Relaxed structures: Fm-3m Al(111) on Pbam Ti9Se2(010)

10 cells of Al(111) on 3 of Ti9Se2(010), with [2-31] along [101]; the film is strained by +3.8% and −0.6% in the plane and −1.0% along its normal. The learned potential PET-MAD placed the film on the substrate, for up to three pairs of terminations. DFT then relaxed up to 6 Å on each side of the interface, with the rest of the substrate held and the rest of the film rigid, and the same atoms of each slab alone.

The interface (Al60Se12Ti54), relaxed in r2SCAN+rVV10:
126
Lattice="3.4688 6.7962 0 -6.9377 6.7962 0 0 0 40.32" pbc="T T F"
Se -5.207 6.756 6.555
Se -1.738 6.756 6.555
Se 1.731 6.756 6.555
Ti -0.005 1.939 6.75
Ti -3.474 8.735 6.75
Ti -0.005 8.735 6.75
Ti -1.734 4.101 7.433
Ti 1.735 4.101 7.433
Ti -1.734 10.898 7.433
Ti -3.469 6.102 8.368
Ti 0 6.102 8.368
Ti -3.469 12.898 8.368
Ti -5.203 8.337 8.777
Ti -1.734 8.337 8.777
Ti 1.735 8.337 8.777
Ti -3.467 3.45 9.438
Ti 0.002 3.45 9.438
Ti -3.467 10.246 9.438
Ti -5.204 5.303 10.405
Ti -1.735 5.303 10.405
Ti 1.734 5.303 10.405
Ti 0 0.72 10.773
Ti -3.469 7.516 10.773
Ti 0 7.516 10.773
Ti -1.734 2.741 11.671
Ti -5.203 9.537 11.671
Ti -1.734 9.537 11.671
Se -5.203 6.918 12.552
Se -1.734 6.918 12.552
Se 1.734 6.918 12.552
Ti -3.469 4.892 12.745
Ti 0 4.892 12.745
Ti -3.469 11.688 12.745
Ti 0 1.494 13.996
Ti -3.469 8.29 13.996
Ti 0 8.29 13.996
Se -1.734 3.52 14.189
Se 1.734 3.52 14.189
Se -1.734 10.316 14.189
Ti -5.203 6.139 15.071
Ti -1.734 6.139 15.071
Ti 1.734 6.14 15.071
Ti -3.473 4.127 15.961
Ti 0.003 4.136 15.954
Ti -3.467 10.93 15.962
Ti -1.739 1.856 16.34
Ti -5.189 8.653 16.336
Ti -1.752 8.657 16.324
Ti 0.002 0.175 17.53
Ti -0.033 6.974 17.523
Ti -3.466 6.975 17.566
Ti -1.738 5.04 17.792
Ti 1.727 5.079 17.802
Ti -1.744 11.859 17.814
Ti 0.005 2.745 18.287
Ti -0.043 9.544 18.319
Ti -3.465 9.559 18.329
Ti 1.701 7.612 19.74
Ti -5.212 7.68 19.83
Ti -1.706 7.658 19.878
Se -1.743 3.469 19.972
Se 1.717 3.527 19.995
Se -1.751 10.338 20.042
Ti -0.062 5.448 20.067
Ti -3.45 5.451 20.066
Ti -3.494 12.295 20.148
Al -0.191 0.682 22.194
Al 0.311 7.981 22.181
Al -1.69 6.028 22.298
Al -4.448 6.641 22.316
Al 1.342 5.421 22.415
Al -0.787 3.384 22.463
Al -2.353 8.698 22.504
Al -5.062 9.332 22.499
Al -3.646 3.974 22.568
Al -2.98 11.409 22.686
Al -1.384 1.682 24.65
Al 0.017 6.485 24.622
Al -2.011 4.419 24.722
Al -2.774 7.096 24.692
Al -5.566 7.763 24.702
Al -0.68 9.152 24.744
Al 0.746 3.747 24.756
Al -4.828 5.103 24.788
Al 2.756 5.808 24.778
Al -3.478 9.803 24.813
Al 0.209 2.167 27.051
Al -2.566 2.846 27.051
Al -0.485 4.885 27.051
Al -3.26 5.564 27.051
Al -6.035 6.244 27.051
Al 1.596 6.924 27.051
Al -1.179 7.603 27.051
Al -3.954 8.283 27.051
Al -1.872 10.322 27.051
Al -4.647 11.002 27.051
Al -0.254 0.581 29.324
Al -0.947 3.299 29.324
Al -3.722 3.979 29.324
Al 1.134 5.338 29.324
Al -1.641 6.018 29.324
Al -4.416 6.697 29.324
Al 0.44 8.056 29.324
Al -2.335 8.736 29.324
Al -5.11 9.416 29.324
Al -3.029 11.455 29.324
Al -1.438 1.723 31.59
Al 0.643 3.762 31.59
Al -2.132 4.441 31.59
Al -4.907 5.121 31.59
Al 2.724 5.801 31.59
Al -0.051 6.48 31.59
Al -2.826 7.16 31.59
Al -5.601 7.839 31.59
Al -0.745 9.199 31.59
Al -3.52 9.878 31.59
Al 0.173 2.18 33.887
Al -2.603 2.859 33.887
Al -0.521 4.898 33.887
Al -3.296 5.578 33.887
Al -6.071 6.258 33.887
Al 1.56 6.937 33.887
Al -1.215 7.617 33.887
Al -3.99 8.296 33.887
Al -1.909 10.335 33.887
Al -4.684 11.015 33.887

The strained slab of Fm-3m Al(111) alone (Al60), relaxed in r2SCAN+rVV10:
60
Lattice="3.4688 6.7962 0 -6.9377 6.7962 0 0 0 25.6" pbc="T T F"
Al -0.191 0.519 7.001
Al -0.885 3.237 7.001
Al -3.66 3.917 7.001
Al 1.196 5.276 7.001
Al -1.579 5.956 7.001
Al -4.354 6.636 7.001
Al 0.502 7.995 7.001
Al -2.273 8.674 7.001
Al -5.048 9.354 7.001
Al -2.966 11.393 7.001
Al -1.384 1.654 9.306
Al 0.697 3.693 9.306
Al -2.078 4.372 9.306
Al -4.853 5.052 9.306
Al 2.779 5.732 9.306
Al 0.003 6.411 9.306
Al -2.772 7.091 9.306
Al -5.547 7.77 9.306
Al -0.69 9.13 9.306
Al -3.465 9.809 9.306
Al 0.227 2.123 11.664
Al -2.548 2.803 11.664
Al -0.467 4.841 11.664
Al -3.242 5.521 11.664
Al -6.017 6.201 11.664
Al 1.614 6.88 11.664
Al -1.161 7.56 11.664
Al -3.936 8.239 11.664
Al -1.855 10.278 11.664
Al -4.63 10.958 11.664
Al -0.236 0.537 13.936
Al -0.93 3.256 13.936
Al -3.705 3.935 13.936
Al 1.152 5.295 13.936
Al -1.623 5.974 13.936
Al -4.398 6.654 13.936
Al 0.458 8.013 13.936
Al -2.317 8.693 13.936
Al -5.092 9.372 13.936
Al -3.011 11.411 13.936
Al -1.421 1.679 16.203
Al 0.661 3.718 16.203
Al -2.114 4.398 16.203
Al -4.889 5.077 16.203
Al 2.742 5.757 16.203
Al -0.033 6.437 16.203
Al -2.808 7.116 16.203
Al -5.583 7.796 16.203
Al -0.727 9.155 16.203
Al -3.502 9.835 16.203
Al 0.19 2.136 18.499
Al -2.585 2.816 18.499
Al -0.503 4.855 18.499
Al -3.278 5.534 18.499
Al -6.054 6.214 18.499
Al 1.578 6.894 18.499
Al -1.197 7.573 18.499
Al -3.972 8.253 18.499
Al -1.891 10.292 18.499
Al -4.666 10.971 18.499
